Relaxed structures: amorphous Ta45Si35Mg20 oxynitride with 40% N

A learned potential made each cell by melting and quenching, and set its density. DFT then relaxed only the atoms.

A cell of the glass (Mg6N20O31Si10Ta14), relaxed in r2SCAN:
81
Lattice="10.2828 0 0 0 10.2828 0 0 0 10.2828" pbc="T T T"
O 4.726 9.972 0.013
O 7.086 7.838 0.138
O 0.101 0.982 0.17
N 5.912 5.174 0.614
O 8.645 5.57 0.848
O 9.573 8.698 0.892
O 3.617 2.423 1.389
Ta 0.15 4.822 1.419
N 1.709 5.897 1.425
O 4.443 7.522 1.615
Ta 5.228 9.242 1.585
Ta 8.235 7.794 1.817
Mg 0.324 10.095 1.786
N 7.099 9.434 2.219
Si 5.937 5.318 2.341
Ta 2.795 7.012 2.427
N 0.534 3.378 2.595
O 9.546 6.261 2.879
O 6.874 6.616 2.853
N 1.599 8.641 2.904
O 9.235 0.934 2.985
O 4.384 5.368 3.041
N 4.151 9.919 3.004
N 1.606 1.101 3.14
Ta 2.72 2.768 3.073
N 6.934 4.236 3.211
Si 0.102 1.976 3.445
Si 2.544 9.96 3.556
N 8.966 8.483 3.826
Ta 7.717 10.143 3.99
O 3.965 2.014 4.146
O 2.364 6.588 4.213
N 6.495 1.528 4.396
Ta 8.215 5.551 4.377
Ta 0.333 7.588 4.362
Si 6.637 3.24 4.555
N 2.329 3.991 4.643
O 10.273 2.417 4.997
Ta 4.924 0.426 5.051
Ta 3.855 5.276 5.112
N 6.304 9.19 5.071
O 2.874 10.076 5.164
N 10.085 5.824 5.283
N 8.025 3.852 5.448
O 5.344 4.03 5.38
O 8.646 0.489 5.706
O 7.276 6.616 5.676
N 4.658 6.95 5.725
O 0.557 8.632 5.881
Si 6.112 7.771 6.026
Ta 1.118 4.579 6.066
Ta 9.177 2.194 6.593
N 2.617 5.594 6.767
Mg 1.876 9.839 6.808
O 4.833 0.581 6.857
Mg 9.306 9.379 6.855
Mg 6.83 4.686 7.139
N 0.282 3.385 7.414
O 7.445 2.64 7.646
Ta 3.862 7.01 7.65
O 2.919 8.552 7.736
N 10.202 0.827 7.792
N 5.969 7.991 7.76
O 5.127 5.133 8.117
O 8.551 8.49 8.348
Mg 5.53 9.991 8.511
N 7.66 5.799 8.665
Si 7.347 7.457 8.78
Ta 0.745 2.157 9.12
O 2.623 1.866 9.219
Si 6.923 2.205 9.158
O 7.27 0.651 9.321
O 5.287 2.307 9.404
O 3.87 6.705 9.548
Mg 8.983 9.98 9.632
Si 4.676 5.291 9.675
O 3.518 4.191 9.924
Si 3.828 2.621 10.064
O 7.665 3.326 10.076
O 0.34 3.759 10.12
Si 7.5 4.977 10.108

A cell of the glass (Mg6N21O29Si11Ta13), relaxed in r2SCAN:
80
Lattice="10.2459 0 0 0 10.2459 0 0 0 10.2459" pbc="T T T"
N 6.462 5.92 0.07
Ta 6.764 0.406 0.212
Ta 1.489 6.273 0.201
O 10.105 7.094 0.287
O 2.896 2.985 0.767
O 2.694 7.619 0.839
O 7.561 9.011 0.773
N 4.995 10.198 0.845
Si 9.064 2.708 1.332
N 7.735 1.583 1.605
O 5.379 4.373 1.566
O 1.333 4.949 1.579
Ta 3.617 9.212 1.641
Si 6.079 5.894 1.746
N 9.982 9.636 1.702
O 2.291 0.237 1.941
N 0.421 2.15 1.87
Si 1.697 3.345 1.886
N 8.897 4.127 2.214
O 4.84 6.82 2.347
Si 0.731 0.523 2.44
Mg 4.443 2.807 2.358
Mg 8.393 8.594 2.633
O 7.17 6.168 2.881
Si 7.22 1.379 3.242
N 2.674 3.332 3.236
O 4.185 9.202 3.385
O 9.437 7.162 3.529
O 6.846 9.976 3.465
O 5.882 2.244 3.624
Ta 8.803 5.261 3.626
Si 4.377 6.51 3.916
O 2.742 6.547 3.958
O 0.735 0.245 4.09
O 8.395 1.624 4.314
O 4.621 4.95 4.354
Mg 0.884 7.165 4.424
O 0.606 5.081 4.592
Ta 2.443 4.563 4.655
Ta 5.568 9.337 4.848
O 5.135 7.464 4.985
Mg 5.99 3.682 5.11
N 8.053 4.223 5.103
O 2.575 2.881 5.688
Si 0.585 10.047 5.669
O 4.601 0.284 5.798
Ta 8.876 2.643 5.964
N 0.77 8.351 6.042
O 7.015 9.195 6.068
N 9.483 0.517 6.504
N 1.966 0.272 6.649
N 2.916 5.321 6.56
Ta 3.374 1.664 6.748
O 5.224 2.632 6.842
N 10.245 3.213 7.283
N 7.755 2.66 7.519
Mg 0.939 5.056 7.534
O 5.878 6.104 7.536
Ta 1.869 8.664 7.6
Ta 8.008 9.901 7.57
O 3.729 8.121 7.654
Ta 3.943 6.184 7.801
Si 6.208 2.206 8.12
Mg 0.766 1.304 8.165
N 6.377 0.509 8.432
N 8.765 5.237 8.406
N 2.787 2.206 8.461
Si 8.976 3.562 8.45
O 1.794 6.755 8.526
N 8.288 8.202 8.46
Ta 7.424 6.479 8.647
N 0.957 9.5 9.091
O 8.753 0.386 9.371
O 1.46 4.47 9.378
N 4.007 4.846 9.363
Si 2.831 3.549 9.455
N 5.99 2.878 9.635
O 9.21 2.958 9.941
Si 5.516 4.394 10.109
Ta 9.661 9.067 10.155

A cell of the glass (Mg6N19O30Si10Ta13), relaxed in r2SCAN:
78
Lattice="10.1524 0 0 0 10.1524 0 0 0 10.1524" pbc="T T T"
O 7.695 1.9 0.322
N 0.516 10.033 0.482
Mg 3.944 1.395 0.625
Ta 4.729 5.125 0.586
N 9.012 5.93 0.557
N 6.464 5.834 0.652
N 1.68 4.822 0.827
Mg 5.832 9.254 0.767
Mg 8.731 0.165 0.938
O 4.133 7.138 0.964
O 3.804 3.379 1.526
O 7.605 8.722 1.486
O 5.738 1.103 1.751
O 1.221 2.183 1.759
Si 2.121 3.55 1.835
Si 1.335 0.529 1.896
Si 7.151 1.983 1.941
O 2.937 0.388 2.114
Ta 7.972 5.262 2.125
O 6.916 3.574 2.263
Si 4.179 7.338 2.617
N 8.406 1.217 2.711
O 4.519 5.73 2.782
N 5.349 8.549 2.947
Si 7.078 8.292 2.993
O 9.404 4.75 3.092
O 2.648 7.73 3.087
Mg 4.528 0.345 3.255
N 0.541 9.802 3.25
O 2.192 4.063 3.371
N 7.331 6.633 3.488
Mg 4.126 3.994 3.564
Si 9.097 0.202 3.833
Mg 0.881 5.396 3.888
Si 1.515 8.539 4.013
O 8.034 9.106 4.061
O 4.551 2.176 4.234
O 0.625 7.339 4.675
O 2.47 9.309 5.103
O 9.348 0.811 5.386
Ta 7.092 6.42 5.451
O 1.29 5.079 5.744
O 5.613 5.319 5.744
O 5.868 0.44 5.995
O 8.805 5.919 5.962
Ta 4.751 1.974 6.068
O 6.622 8.027 6.212
Si 2.561 9.437 6.735
N 3.346 0.936 6.784
Ta 0.301 6.591 6.787
N 3.52 3.803 6.86
O 6.113 3.03 6.977
Si 1.813 4.146 6.988
Ta 9.715 1.332 7.149
O 1.482 8.051 7.085
N 1.094 2.606 7.231
N 3.947 8.617 7.486
Ta 5.769 9.233 7.497
Ta 5.047 4.725 7.678
N 1.348 0.149 7.806
O 8.488 2.596 7.808
O 6.977 5.668 7.935
Si 2.304 1.616 7.974
N 1.06 5.255 8.095
O 8.974 0.011 8.346
N 9.415 7.335 8.417
O 5.899 0.807 8.595
Ta 6.817 2.4 8.798
N 4.183 5.918 8.944
Ta 0.405 9.046 9.012
N 6.432 8.294 9.059
Ta 7.584 6.72 9.341
O 2.854 2.029 9.37
N 5.516 3.684 9.412
Ta 3.551 7.879 9.374
N 1.71 7.668 9.815
Ta 0.702 5.936 9.909
O 4.067 9.521 10.109

A cell of the glass (Mg6N20O31Si10Ta14), relaxed in r2SCAN:
81
Lattice="10.2828 0 0 0 10.2828 0 0 0 10.2828" pbc="T T T"
O 2.123 2.987 0.106
O 8.969 6.872 0.054
Ta 4.235 6.687 0.284
Ta 0.564 7.565 0.299
O 10.046 1.675 0.502
N 10.214 9.396 0.646
N 3.976 4.931 0.79
Mg 7.246 7.569 0.797
Ta 4.321 3.096 0.855
Ta 9.304 5.068 0.945
O 2.418 7.373 0.902
Mg 5.659 9.805 1.233
O 7.616 9.59 1.439
N 5.275 7.745 1.543
Ta 1.14 2.465 1.765
O 7.803 4.649 1.962
N 0.184 3.999 2.136
Ta 9.15 0.046 2.214
N 10.279 6.8 2.238
O 2.968 2.529 2.383
N 5.519 3.044 2.41
O 4.547 0.344 2.565
O 8.217 1.667 2.782
Mg 2.068 7.126 2.937
O 7.624 7.25 2.88
O 0.629 1.071 2.962
Ta 7.326 3.194 3.26
Si 9.16 7.538 3.339
O 3.842 6.308 3.516
Ta 5.627 7.178 3.452
O 2.554 8.948 3.56
N 9.528 9.161 3.607
Si 3.992 9.704 3.791
Ta 4.315 2.433 3.94
Mg 10.189 4.973 3.976
O 1.591 5.732 4.368
N 5.238 8.691 4.367
Mg 1.06 9.861 4.452
N 8.42 4.109 4.629
O 6.131 5.746 4.718
N 3.561 3.846 4.754
Si 3.126 5.458 4.756
N 3.598 0.723 4.894
O 9.353 6.83 4.873
N 6.178 2.622 4.979
Ta 7.052 4.603 5.901
O 3.444 6.249 6.151
O 0.98 9.198 6.344
O 7.753 0.633 6.371
Si 6.671 1.89 6.449
Si 3.816 0.813 6.526
Ta 9.332 6.931 6.776
O 3.054 2.199 7.027
N 5.434 0.897 7.235
N 8.019 5.754 7.199
N 7.408 3.089 7.395
O 0.502 5.874 7.35
N 5.393 4.856 7.457
Si 3.942 5.701 7.579
O 8.392 8.432 7.631
N 3.295 9.954 7.743
Si 1.629 9.394 7.789
Ta 7.345 9.924 7.968
O 2.744 4.723 8.202
O 0.661 3.32 8.269
Mg 9.081 2.717 8.45
Si 1.153 4.872 8.469
Si 4.672 0.254 8.745
N 0.989 0.511 8.651
Ta 2.298 1.966 8.734
O 3.992 6.93 8.668
O 1.163 8.17 8.798
Ta 6.653 4.58 8.869
O 8.631 0.631 9.006
N 5.959 9.607 9.327
O 8.606 4.171 9.684
Si 10.073 0.359 9.815
N 3.922 1.403 9.759
O 0.761 5.514 9.923
O 6.281 6.134 9.897
O 5.867 3.284 9.953

A cell of the glass (Mg6N21O29Si11Ta13), relaxed in r2SCAN:
80
Lattice="10.2459 0 0 0 10.2459 0 0 0 10.2459" pbc="T T T"
N 7.981 3.524 0.211
N 4.626 5.322 0.337
N 1.433 5.153 0.672
Mg 6.213 9.68 0.715
Ta 2.813 6.32 0.822
Ta 1.058 0.996 0.853
Si 6.656 2.674 0.885
Ta 9.662 4.34 0.868
O 0.274 2.678 1.19
Si 9.193 8.633 1.388
O 7.029 1.219 1.558
O 2.708 0.417 1.724
N 9.88 10.226 1.698
O 4.941 8.56 1.826
Si 5.433 5.35 1.862
O 5.944 3.761 2.097
N 7.623 8.971 2.062
O 2.534 7.78 2.188
N 10.018 7.465 2.276
O 6.405 6.434 2.522
O 9.24 4.476 2.707
O 3.981 5.617 2.667
Ta 3.519 9.41 2.932
Ta 8.367 0.594 3.131
Ta 6.365 8.367 3.404
Ta 0.948 7.671 3.729
O 5.178 10.121 3.658
N 7.664 2.163 3.979
O 10.134 1.42 4.093
N 1.748 9.497 4.071
Mg 6.092 3.579 4.206
Si 3.88 6.234 4.239
Ta 9.108 3.55 4.394
N 2.194 6.117 4.5
N 4.367 7.88 4.488
N 7.68 9.682 4.596
O 2.549 1.71 4.682
Si 1.242 0.731 4.823
O 5.068 5.332 4.96
O 7.019 7.297 5.007
O 4.969 2.417 5.209
Mg 6.187 0.846 5.345
N 10.031 7.753 5.254
N 7.692 4.429 5.419
N 0.206 4.265 5.535
Si 1.695 5.021 5.693
Si 3.491 2.461 5.813
O 2.9 3.971 5.972
Ta 8.5 8.367 5.981
Si 4.378 8.411 6.179
Ta 6.656 5.753 6.26
O 0.948 0.821 6.441
O 5.004 9.869 6.458
O 2.873 8.219 6.768
O 5.227 7.31 7.106
O 1.542 5.881 7.162
O 6.611 1.635 7.39
N 3.397 1.819 7.435
N 8.169 6.77 7.377
O 9.031 9.503 7.447
Mg 9.957 5.03 7.57
N 5.88 4.91 7.898
Si 2.131 7.279 7.859
Ta 1.432 1.738 8.1
O 0.367 3.217 8.173
Ta 5.101 1.063 8.305
O 0.813 8.05 8.323
Mg 6.967 3.272 8.555
Si 9.989 9.199 8.733
Ta 5.189 6.356 8.909
Si 8.322 6.956 9.116
N 3.178 6.918 9.165
N 0.6 0.32 9.292
O 5.306 9.768 9.272
O 9.258 5.649 9.507
O 6.776 6.989 9.736
N 5.499 2.354 9.846
O 2.323 2.111 9.854
N 9.004 8.385 9.888
Mg 3.745 3.406 10.056

A cell of the glass (Mg6N19O30Si10Ta13), relaxed in r2SCAN:
78
Lattice="10.1524 0 0 0 10.1524 0 0 0 10.1524" pbc="T T T"
O 9.009 7.15 0.233
O 9.814 2.867 0.277
Si 6.244 2.351 0.745
Mg 6.103 9.294 0.821
O 5.13 3.548 0.928
O 2.091 4.183 1.159
O 5.839 0.948 1.339
O 7.562 3.086 1.425
O 4.289 5.997 1.56
O 6.974 7.64 1.613
Si 9.151 2.801 1.728
N 0.974 6.596 1.736
Ta 3.862 4.044 2.189
Si 1.085 4.955 2.219
O 9.173 1.311 2.378
Mg 8.845 7.427 2.358
O 3.544 2.279 2.512
O 2.964 9.555 2.473
N 9.815 4.11 2.658
Ta 1.778 8.169 2.744
Mg 5.968 6.396 2.82
N 0.099 8.985 3.044
Si 10.103 0.471 3.405
O 1.415 1.387 3.388
O 2.26 4.828 3.488
O 4.994 4.439 3.718
Ta 3.545 0.905 3.898
N 7.774 6.002 3.96
N 2.739 7.398 4.322
O 5.082 1.848 4.454
Ta 9.088 4.495 4.565
O 0.393 6.104 4.604
O 5.476 7.181 4.562
Si 1.999 5.924 4.734
O 4.295 9.531 4.735
N 9.867 0.901 5.02
Si 1.051 1.993 4.972
N 7.687 3.142 5.088
Si 4.173 7.972 5.184
Ta 5.777 3.475 5.297
N 2.6 1.569 5.54
N 0.302 3.411 5.459
O 7.782 8.445 5.64
Ta 7.148 6.67 5.651
O 2.229 5.466 6.261
O 8.81 5.579 6.338
Ta 8.755 1.869 6.376
N 6.055 5.087 6.553
O 4.223 7.786 6.738
N 7.149 0.833 6.893
N 4.832 2.835 6.966
Ta 0.47 5.874 7.055
Ta 3.378 1.537 7.379
Ta 8.054 9.29 7.443
N 9.699 0.089 7.538
N 0.599 7.654 7.63
O 9.134 2.984 7.747
O 7.56 7.344 7.817
O 2.364 9.868 7.767
Si 0.849 9.342 8.088
O 4.754 0.419 8.298
Ta 5.55 4.286 8.268
Mg 3.958 8.671 8.376
Si 6.357 0.869 8.451
O 2.413 2.492 8.522
N 0.556 5.304 8.864
O 4.113 5.203 9.098
N 6.464 2.432 9.177
N 7.143 9.66 9.164
Mg 8.325 3.591 9.353
N 6.956 5.177 9.377
Mg 1.248 3.522 9.588
Ta 7.136 7.024 9.663
O 0.759 9.017 9.705
Ta 0.697 7.05 9.789
N 5.249 7.677 9.757
O 2.691 7.237 9.869
Si 4.118 6.5 10.14
